Relaxed surfaces of SnLi2Ni (F-43m)

Miller indices refer to the conventional cell with roughly a = 6.0 Å. A slab's termination, or an adsorbate's site, needn't be the most stable one. Unless it was free, the lattice is the bulk crystal's, which may come from another functional.

A (110) slab (8 Li, 4 Ni and 4 Sn atoms), relaxed in RPBE:
16
Lattice="4.4193 0 0 0 6.2499 0 0 0 20.909" pbc="T T F"
Sn 0 0.124 7.064
Li 0 3.011 7.126
Li 2.21 4.805 7.064
Ni 2.21 1.387 7.427
Ni 0 4.734 9.215
Sn 2.21 3.156 9.32
Li 0 1.538 9.358
Li 2.21 6.245 9.483
Li 0 3.12 11.426
Sn 0 0.031 11.589
Li 2.21 4.663 11.551
Ni 2.21 1.61 11.694
Ni 0 4.512 13.482
Li 0 1.68 13.845
Sn 2.21 3.249 13.845
Li 2.21 6.136 13.783

A (110) slab with H added as an adsorbate (1 H, 16 Li, 8 Ni and 8 Sn atoms), relaxed in RPBE with the first 16 atoms held:
33
Lattice="4.4193 6.2499 0 -4.4193 6.2499 0 0 0 20.909" pbc="T T F"
Sn 0 0.124 5.814
Li -2.21 4.805 5.814
Li 2.21 4.805 5.814
Sn 0 6.374 5.814
Li 0 3.011 5.876
Li 0 9.26 5.876
Ni -2.21 7.637 6.177
Ni 2.21 7.637 6.177
Ni 0 4.734 7.965
Ni 0 10.984 7.965
Li 0 1.538 8.108
Sn -2.21 3.156 8.07
Sn 2.21 3.156 8.07
Li 0 7.788 8.108
Li -2.21 6.245 8.233
Li 2.21 6.245 8.233
Li 0 9.335 10.213
Li 0 3.136 10.25
Li -2.226 4.689 10.313
Li 2.226 4.689 10.313
Sn 0 6.248 10.294
Sn 0 0.028 10.366
Ni -2.202 7.801 10.404
Ni 2.202 7.801 10.404
Ni 0 10.741 12.244
Ni 0 4.648 12.397
Sn -2.197 3.206 12.535
Sn 2.197 3.206 12.535
Li 0 1.641 12.645
Li -2.103 6.114 12.683
Li 2.103 6.114 12.683
Li 0 7.802 12.705
H 0 5.947 13.339

A (110) slab with H added as an adsorbate (1 H, 16 Li, 8 Ni and 8 Sn atoms), relaxed in RPBE with the first 16 atoms held:
33
Lattice="4.4193 6.2499 0 -4.4193 6.2499 0 0 0 20.909" pbc="T T F"
Sn 0 0.124 5.814
Li -2.21 4.805 5.814
Li 2.21 4.805 5.814
Sn 0 6.374 5.814
Li 0 3.011 5.876
Li 0 9.26 5.876
Ni -2.21 7.637 6.177
Ni 2.21 7.637 6.177
Ni 0 4.734 7.965
Ni 0 10.984 7.965
Li 0 1.538 8.108
Sn -2.21 3.156 8.07
Sn 2.21 3.156 8.07
Li 0 7.788 8.108
Li -2.21 6.245 8.233
Li 2.21 6.245 8.233
Li -0.034 3.138 10.133
Li 0.034 9.388 10.133
Li -2.21 4.678 10.297
Sn 0.041 6.241 10.316
Sn 4.378 6.241 10.316
Ni 2.21 7.869 10.349
Li 2.21 4.52 10.46
Ni -2.21 7.83 10.53
H -2.21 7.848 12.138
Ni -0.009 4.503 12.243
Ni 0.009 10.753 12.243
Li 0.223 1.8 12.487
Sn -2.21 3.164 12.532
Li -2.21 5.999 12.537
Li 2.21 6.389 12.452
Li -0.223 8.05 12.487
Sn 2.21 3.675 13.143
